Relaxed structures: Fm-3m Rb2S(110) on P21/c As2Se3(010)

4 cells of Rb2S(110) on 3 of As2Se3(010), with [1-11] along [201]; the film is strained by −3.1% and −4.1% in the plane and +3.5% along its normal. The learned potential PET-MAD placed the film on the substrate, for up to three pairs of terminations. DFT then relaxed up to 6 Å on each side of the interface, with the rest of the substrate held and the rest of the film rigid, and the same atoms of each slab alone.

The interface (60 As, 56 Rb, 28 S and 90 Se atoms), relaxed in r2SCAN+rVV10:
234
Lattice="-4.4156 12.1222 0 -12.9189 0 0 0 0 56" pbc="T T F"
Se -14.912 10.37 6.659
Se -10.605 10.37 6.659
Se -6.299 10.37 6.659
Se -10.54 4.961 6.814
Se -6.233 4.961 6.814
Se -1.927 4.961 6.814
As -13.372 12.05 7.508
As -9.066 12.05 7.508
As -4.759 12.05 7.508
As -13.285 3.297 7.65
As -8.979 3.297 7.65
As -4.673 3.297 7.65
Se -12.588 7.639 7.707
Se -8.281 7.639 7.707
Se -3.975 7.639 7.707
Se -10.387 1.573 8.647
Se -6.081 1.573 8.647
Se -1.774 1.573 8.647
As -15.48 9.346 8.742
As -11.174 9.346 8.742
As -6.867 9.346 8.742
As -11.174 6.024 8.861
As -6.867 6.024 8.861
As -2.561 6.024 8.861
Se -12.748 11.004 9.566
Se -8.441 11.004 9.566
Se -4.135 11.004 9.566
Se -12.702 4.325 9.743
Se -8.396 4.325 9.743
Se -4.09 4.325 9.743
Se -13.102 7.921 11.643
Se -8.796 7.921 11.643
Se -4.489 7.921 11.643
Se -13.048 1.185 11.928
Se -8.742 1.185 11.928
Se -4.435 1.185 11.928
As -14.61 6.195 12.49
As -10.304 6.195 12.49
As -5.997 6.195 12.49
As -10.311 2.859 12.709
As -6.005 2.859 12.709
As -1.698 2.859 12.709
Se -15.42 10.65 12.755
Se -11.113 10.65 12.755
Se -6.807 10.65 12.755
Se -13.212 4.589 13.715
Se -8.906 4.589 13.715
Se -4.599 4.589 13.715
As -12.519 8.92 13.762
As -8.212 8.92 13.762
As -3.906 8.92 13.762
As -12.402 0.134 13.98
As -8.096 0.134 13.98
As -3.79 0.134 13.98
Se -15.256 7.246 14.543
Se -10.949 7.246 14.543
Se -6.643 7.246 14.543
Se -10.894 1.86 14.828
Se -6.588 1.86 14.828
Se -2.281 1.86 14.828
Se -15.053 10.262 16.634
Se -10.747 10.262 16.634
Se -6.441 10.262 16.634
Se -10.692 4.877 16.919
Se -6.385 4.877 16.919
Se -2.079 4.877 16.919
As -13.545 11.988 17.481
As -9.239 11.988 17.481
As -4.932 11.988 17.481
As -13.428 3.203 17.7
As -9.122 3.203 17.7
As -4.816 3.203 17.7
Se -12.735 7.533 17.746
Se -8.429 7.533 17.746
Se -4.123 7.533 17.746
Se -10.527 1.472 18.706
Se -6.221 1.472 18.706
Se -1.915 1.472 18.706
As -15.636 9.264 18.753
As -11.33 9.264 18.753
As -7.024 9.264 18.753
As -11.337 5.927 18.971
As -7.031 5.927 18.971
As -2.725 5.927 18.971
Se -12.899 10.938 19.534
Se -8.593 10.938 19.534
Se -4.287 10.938 19.534
Se -12.845 4.201 19.819
Se -8.539 4.201 19.819
Se -4.233 4.201 19.819
Se -13.102 7.921 21.625
Se -8.796 7.921 21.625
Se -4.489 7.921 21.625
Se -13.048 1.185 21.91
Se -8.742 1.185 21.91
Se -4.435 1.185 21.91
As -14.61 6.195 22.472
As -10.304 6.195 22.472
As -5.997 6.195 22.472
As -10.311 2.859 22.691
As -6.005 2.859 22.691
As -1.698 2.859 22.691
Se -15.42 10.65 22.737
Se -11.113 10.65 22.737
Se -6.807 10.65 22.737
Se -13.212 4.589 23.697
Se -8.906 4.589 23.697
Se -4.599 4.589 23.697
As -12.519 8.92 23.744
As -8.212 8.92 23.744
As -3.906 8.92 23.744
As -12.402 0.134 23.962
As -8.096 0.134 23.962
As -3.79 0.134 23.962
Se -15.256 7.246 24.525
Se -10.949 7.246 24.525
Se -6.643 7.246 24.525
Se -10.894 1.86 24.81
Se -6.588 1.86 24.81
Se -2.281 1.86 24.81
Se -6.161 10.156 26.689
Se -6.129 4.925 26.783
Se -10.685 10.105 26.792
Se -15.065 10.293 26.751
Se -1.848 4.924 26.934
Se -10.739 5.043 27.096
As -9.208 3.312 27.409
As -13.581 11.94 27.358
As -9.131 11.892 27.391
As -4.633 3.159 27.53
As -4.588 11.854 27.559
As -13.158 3.231 27.666
Se -8.395 7.487 27.851
Se -3.933 7.593 28.229
Se -6.085 1.455 28.515
Se -10.487 1.523 28.573
Se -1.697 1.471 28.627
Se -12.64 7.546 28.67
As -6.925 9.224 28.75
As -6.865 5.825 28.872
As -2.563 5.813 29.011
As -11.177 9.419 29.044
Se -8.308 11.084 29.509
Se -8.222 3.948 29.554
As -15.524 9.187 29.637
Se -12.761 11.175 29.601
Se -4.166 4.105 29.684
As -11.087 5.834 29.68
Se -4.255 10.956 29.767
Se -12.693 4.032 29.92
S -15.857 8.69 31.869
Rb -13.264 1.202 31.968
Rb -6.128 0.068 32.073
Rb -10.084 2.63 32.069
Rb -14.592 5.696 32.239
S -11.331 5.949 32.235
Rb -12.544 8.948 32.192
Rb -6.201 9.237 32.198
Rb -8.006 5.989 32.296
Rb -4.042 2.861 32.69
S -7.413 12.023 32.846
S -7.131 3.023 32.909
Rb -14.97 10.548 34.881
S -11.493 1.458 35.038
Rb -12.383 4.51 35.128
Rb -10.389 7.423 35.119
S -7.135 7.559 35.122
Rb -3.915 7.562 35.079
S -11.736 10.364 35.058
S -2.711 4.571 35.164
Rb -8.237 1.367 35.313
Rb -8.474 10.511 35.32
Rb -1.775 1.41 35.362
Rb -6.024 4.535 35.391
Rb -10.417 2.921 37.983
S -7.163 2.957 37.984
Rb -3.908 2.993 37.983
Rb -14.75 5.951 37.983
S -11.496 5.987 37.984
Rb -8.242 6.023 37.983
S -15.83 9.018 37.984
Rb -6.165 8.982 37.983
Rb -12.576 9.054 37.983
Rb -10.499 12.012 37.983
S -7.245 12.049 37.984
Rb -16.909 12.085 37.983
S -11.455 1.442 40.808
Rb -1.79 1.405 40.806
Rb -8.201 1.478 40.807
Rb -6.124 4.436 40.806
Rb -12.535 4.508 40.807
S -2.87 4.472 40.808
Rb -10.458 7.466 40.806
S -7.204 7.503 40.808
Rb -3.949 7.539 40.807
Rb -14.791 10.497 40.806
S -11.537 10.533 40.808
Rb -8.283 10.569 40.807
Rb -10.417 2.921 43.63
S -7.163 2.957 43.632
Rb -3.908 2.993 43.631
Rb -14.75 5.951 43.63
S -11.496 5.987 43.632
Rb -8.242 6.023 43.631
S -15.83 9.018 43.632
Rb -6.165 8.982 43.63
Rb -12.576 9.054 43.631
Rb -10.499 12.012 43.63
S -7.245 12.049 43.632
Rb -16.909 12.085 43.631
Rb -1.789 1.41 46.41
Rb -8.207 1.473 46.405
Rb -6.123 4.44 46.41
Rb -12.541 4.503 46.405
Rb -10.457 7.471 46.41
Rb -3.956 7.534 46.405
Rb -14.79 10.501 46.41
Rb -8.289 10.565 46.405
S -11.461 1.442 46.545
S -2.876 4.473 46.545
S -7.209 7.503 46.545
S -11.543 10.534 46.545
S -7.168 2.953 49.109
S -11.502 5.983 49.109
S -15.835 9.014 49.109
S -7.25 12.044 49.109
Rb -3.95 2.93 49.325
Rb -10.38 2.976 49.331
Rb -14.713 6.006 49.331
Rb -8.284 5.961 49.325
Rb -12.617 8.991 49.325
Rb -6.128 9.037 49.331
Rb -16.951 12.022 49.325
Rb -10.462 12.068 49.331

The strained slab of Fm-3m Rb2S(110) alone (56 Rb and 28 S atoms), relaxed in r2SCAN+rVV10:
84
Lattice="-4.4156 12.1222 0 -12.9189 0 0 0 0 30.24" pbc="T T F"
Rb -3.936 2.928 6.601
Rb -10.361 2.981 6.605
Rb -14.698 6.001 6.599
Rb -8.267 5.967 6.6
Rb -12.613 8.99 6.598
Rb -6.122 9.036 6.602
Rb -16.942 12.015 6.595
Rb -10.45 12.073 6.61
S -7.152 2.958 6.825
S -11.487 5.985 6.817
S -15.829 9.006 6.817
S -7.239 12.042 6.821
S -11.449 1.435 9.391
S -2.86 4.467 9.392
S -7.198 7.499 9.394
S -11.534 10.528 9.39
Rb -1.775 1.404 9.521
Rb -8.198 1.467 9.523
Rb -6.107 4.438 9.524
Rb -12.526 4.498 9.519
Rb -10.446 7.466 9.519
Rb -3.947 7.525 9.522
Rb -14.782 10.493 9.516
Rb -8.283 10.559 9.522
Rb -10.409 2.913 12.296
S -7.155 2.95 12.298
Rb -3.901 2.986 12.297
Rb -14.743 5.944 12.296
S -11.489 5.98 12.298
Rb -8.234 6.016 12.297
S -15.822 9.011 12.298
Rb -12.568 9.047 12.297
Rb -6.157 8.975 12.296
Rb -10.491 12.005 12.296
S -7.237 12.041 12.298
Rb -16.901 12.077 12.297
S -11.448 1.434 15.122
Rb -1.783 1.398 15.12
Rb -8.193 1.47 15.121
Rb -6.116 4.429 15.12
Rb -12.527 4.501 15.121
S -2.862 4.465 15.122
Rb -10.45 7.459 15.12
S -7.196 7.495 15.122
Rb -3.942 7.532 15.121
Rb -14.784 10.49 15.12
S -11.53 10.526 15.122
Rb -8.275 10.562 15.121
Rb -10.409 2.913 17.944
S -7.155 2.95 17.946
Rb -3.901 2.986 17.945
Rb -14.743 5.944 17.944
S -11.489 5.98 17.946
Rb -8.234 6.016 17.945
S -15.822 9.011 17.946
Rb -12.568 9.047 17.945
Rb -6.157 8.975 17.944
Rb -10.491 12.005 17.944
S -7.237 12.041 17.946
Rb -16.901 12.077 17.945
Rb -1.782 1.403 20.724
Rb -8.2 1.466 20.719
Rb -6.115 4.433 20.724
Rb -12.533 4.496 20.719
Rb -10.449 7.464 20.724
Rb -3.948 7.527 20.719
Rb -14.783 10.494 20.724
Rb -8.281 10.557 20.719
S -11.453 1.435 20.859
S -2.868 4.466 20.859
S -7.202 7.496 20.859
S -11.535 10.527 20.859
S -7.16 2.945 23.423
S -11.494 5.976 23.423
S -15.828 9.006 23.423
S -7.242 12.037 23.423
Rb -3.942 2.923 23.639
Rb -10.372 2.969 23.645
Rb -14.706 5.999 23.645
Rb -8.276 5.954 23.639
Rb -12.61 8.984 23.639
Rb -6.12 9.03 23.645
Rb -16.943 12.015 23.639
Rb -10.454 12.06 23.645
